Relaxed structures: BiSAt

A uniaxial stress strained BiSAt along [100]. Positive strain is tensile. Indices refer to the conventional cell of the ordered crystal (P21/m). The atoms and the rest of the lattice relaxed, so that the only stress is the imposed one.

BiSAt (P21/m), relaxed in BEEF-vdW (VASP):
{"group": "P2_1/m", "cell": {"a": 7.527, "b": 4.293, "c": 7.665, "beta": 99.06}, "sites": [["At", "2e", 0.3626, 0.25, 0.7192], ["Bi", "2e", 0.2191, 0.75, 0.0042], ["S", "2e", 0.1089, 0.25, 0.1931]]}

BiSAt (P21/m), relaxed in HSE06+D3(BJ) (our DFT code):
{"group": "P2_1/m", "cell": {"a": 6.695, "b": 4.128, "c": 7.328, "beta": 94.93}, "sites": [["At", "2e", 0.3004, 0.25, 0.6236], ["Bi", "2e", 0.0208, 0.25, 0.2202], ["S", "2e", 0.2251, 0.75, 0.0832]]}

BiSAt (P21/m), +1.5% uniaxial strain along [100], relaxed in r2SCAN+D3(BJ) (our DFT code):
{"group": "P2_1/m", "cell": {"a": 7.194, "b": 4.198, "c": 7.341, "beta": 96.48}, "sites": [["At", "2e", 0.2946, 0.25, 0.6253], ["Bi", "2e", 0.0075, 0.25, 0.2221], ["S", "2e", 0.2049, 0.75, 0.0996]]}

BiSAt (P21/m), +1.5% uniaxial strain along [100], relaxed in rVV10 (our DFT code):
{"group": "P2_1/m", "cell": {"a": 7.025, "b": 4.244, "c": 7.469, "beta": 96.35}, "sites": [["At", "2e", 0.3012, 0.25, 0.6241], ["Bi", "2e", 0.0148, 0.25, 0.2225], ["S", "2e", 0.2183, 0.75, 0.0959]]}

BiSAt (P21/m), +1.5% uniaxial strain along [100], relaxed in BEEF-vdW (VASP):
{"group": "P2_1/m", "cell": {"a": 7.508, "b": 4.291, "c": 7.78, "beta": 100.09}, "sites": [["At", "2e", 0.3578, 0.25, 0.7204], ["Bi", "2e", 0.2197, 0.75, 0.0028], ["S", "2e", 0.1137, 0.25, 0.1904]]}

BiSAt (P21/m), +1.5% uniaxial strain along [100], relaxed in HSE06+D3(BJ) (our DFT code):
{"group": "P2_1/m", "cell": {"a": 6.77, "b": 4.124, "c": 7.289, "beta": 95.3}, "sites": [["At", "2e", 0.3012, 0.25, 0.6246], ["Bi", "2e", 0.0186, 0.25, 0.2216], ["S", "2e", 0.222, 0.75, 0.0869]]}

BiSAt (P21/m), +1.5% uniaxial strain along [100], relaxed in LDA (CP2K):
{"group": "P2_1/m", "cell": {"a": 7.033, "b": 4.14, "c": 7.195, "beta": 97.5}, "sites": [["At", "2e", 0.3036, 0.25, 0.6293], ["Bi", "2e", 0.009, 0.25, 0.2266], ["S", "2e", 0.2124, 0.75, 0.1056]]}

BiSAt (P21/m), +3% uniaxial strain along [100], relaxed in r2SCAN+D3(BJ) (our DFT code):
{"group": "P2_1/m", "cell": {"a": 7.3, "b": 4.196, "c": 7.305, "beta": 97.07}, "sites": [["At", "2e", 0.2943, 0.25, 0.6277], ["Bi", "2e", 0.0054, 0.25, 0.2232], ["S", "2e", 0.2013, 0.75, 0.1039]]}

BiSAt (P21/m), +3% uniaxial strain along [100], relaxed in rVV10 (our DFT code):
{"group": "P2_1/m", "cell": {"a": 7.129, "b": 4.235, "c": 7.435, "beta": 96.96}, "sites": [["At", "2e", 0.3019, 0.25, 0.6262], ["Bi", "2e", 0.0122, 0.25, 0.2238], ["S", "2e", 0.2142, 0.75, 0.1004]]}

BiSAt (P21/m), +3% uniaxial strain along [100], relaxed in BEEF-vdW (VASP):
{"group": "P2_1/m", "cell": {"a": 7.486, "b": 4.289, "c": 7.902, "beta": 101.8}, "sites": [["At", "2e", 0.3491, 0.25, 0.7213], ["Bi", "2e", 0.2203, 0.75, 0.0021], ["S", "2e", 0.1209, 0.25, 0.188]]}

BiSAt (P21/m), +3% uniaxial strain along [100], relaxed in HSE06+D3(BJ) (our DFT code):
{"group": "P2_1/m", "cell": {"a": 6.87, "b": 4.12, "c": 7.241, "beta": 95.86}, "sites": [["At", "2e", 0.3022, 0.25, 0.6264], ["Bi", "2e", 0.0156, 0.25, 0.2234], ["S", "2e", 0.2179, 0.75, 0.092]]}

BiSAt (P21/m), +3% uniaxial strain along [100], relaxed in LDA (CP2K):
{"group": "P2_1/m", "cell": {"a": 7.138, "b": 4.137, "c": 7.164, "beta": 98.21}, "sites": [["At", "2e", 0.3029, 0.25, 0.6323], ["Bi", "2e", 0.0068, 0.25, 0.2275], ["S", "2e", 0.2088, 0.75, 0.1102]]}

BiSAt (P21/m), +4.5% uniaxial strain along [100], relaxed in r2SCAN+D3(BJ) (our DFT code):
{"group": "P2_1/m", "cell": {"a": 7.273, "b": 4.194, "c": 7.407, "beta": 97.7}, "sites": [["At", "2e", 0.3693, 0.25, 0.7064], ["Bi", "2e", 0.2241, 0.75, 0.0036], ["S", "2e", 0.1078, 0.25, 0.1979]]}

BiSAt (P21/m), +4.5% uniaxial strain along [100], relaxed in rVV10 (our DFT code):
{"group": "P2_1/m", "cell": {"a": 7.233, "b": 4.231, "c": 7.395, "beta": 97.56}, "sites": [["At", "2e", 0.302, 0.25, 0.6288], ["Bi", "2e", 0.0097, 0.25, 0.2248], ["S", "2e", 0.2106, 0.75, 0.105]]}

BiSAt (P21/m), +4.5% uniaxial strain along [100], relaxed in BEEF-vdW (VASP):
{"group": "P2_1/m", "cell": {"a": 7.466, "b": 4.289, "c": 8.036, "beta": 105.03}, "sites": [["At", "2e", 0.3323, 0.25, 0.7207], ["Bi", "2e", 0.2208, 0.75, 0.0006], ["S", "2e", 0.1339, 0.25, 0.1866]]}

BiSAt (P21/m), +4.5% uniaxial strain along [100], relaxed in HSE06+D3(BJ) (our DFT code):
{"group": "P2_1/m", "cell": {"a": 6.97, "b": 4.117, "c": 7.195, "beta": 96.48}, "sites": [["At", "2e", 0.303, 0.25, 0.6289], ["Bi", "2e", 0.0127, 0.25, 0.225], ["S", "2e", 0.2139, 0.75, 0.0971]]}

BiSAt (P21/m), +4.5% uniaxial strain along [100], relaxed in LDA (CP2K):
{"group": "P2_1/m", "cell": {"a": 7.138, "b": 4.135, "c": 7.244, "beta": 99.09}, "sites": [["At", "2e", 0.3635, 0.25, 0.6983], ["Bi", "2e", 0.2283, 0.75, 0.005], ["S", "2e", 0.1151, 0.25, 0.2056]]}

BiSAt (P21/m), +4.5% uniaxial strain along [100], other dimensions held, relaxed in r2SCAN+D3(BJ) (our DFT code):
{"group": "P2_1/m", "cell": {"a": 7.385, "b": 4.202, "c": 7.407, "beta": 96.22}, "sites": [["At", "2e", 0.3777, 0.25, 0.7122], ["Bi", "2e", 0.2212, 0.75, 0.0049], ["S", "2e", 0.0995, 0.25, 0.1977]]}

BiSAt (P21/m), +4.5% uniaxial strain along [100], other dimensions held, relaxed in rVV10 (our DFT code):
{"group": "P2_1/m", "cell": {"a": 7.232, "b": 4.244, "c": 7.529, "beta": 96.11}, "sites": [["At", "2e", 0.2957, 0.25, 0.62], ["Bi", "2e", 0.0104, 0.25, 0.2216], ["S", "2e", 0.2099, 0.75, 0.0967]]}

BiSAt (P21/m), +4.5% uniaxial strain along [100], other dimensions held, relaxed in BEEF-vdW (VASP):
{"group": "P2_1/m", "cell": {"a": 7.534, "b": 4.293, "c": 8.007, "beta": 99.28}, "sites": [["At", "2e", 0.3618, 0.25, 0.728], ["Bi", "2e", 0.2188, 0.75, 0.0017], ["S", "2e", 0.111, 0.25, 0.1842]]}

BiSAt (P21/m), +4.5% uniaxial strain along [100], other dimensions held, relaxed in HSE06+D3(BJ) (our DFT code):
{"group": "P2_1/m", "cell": {"a": 6.971, "b": 4.129, "c": 7.344, "beta": 95.03}, "sites": [["At", "2e", 0.2962, 0.25, 0.6213], ["Bi", "2e", 0.0139, 0.25, 0.2209], ["S", "2e", 0.2135, 0.75, 0.0878]]}

BiSAt (P21/m), +4.5% uniaxial strain along [100], other dimensions held, relaxed in LDA (CP2K):
{"group": "P2_1/m", "cell": {"a": 7.234, "b": 4.145, "c": 7.241, "beta": 97.15}, "sites": [["At", "2e", 0.3749, 0.25, 0.7038], ["Bi", "2e", 0.2255, 0.75, 0.006], ["S", "2e", 0.1055, 0.25, 0.2048]]}
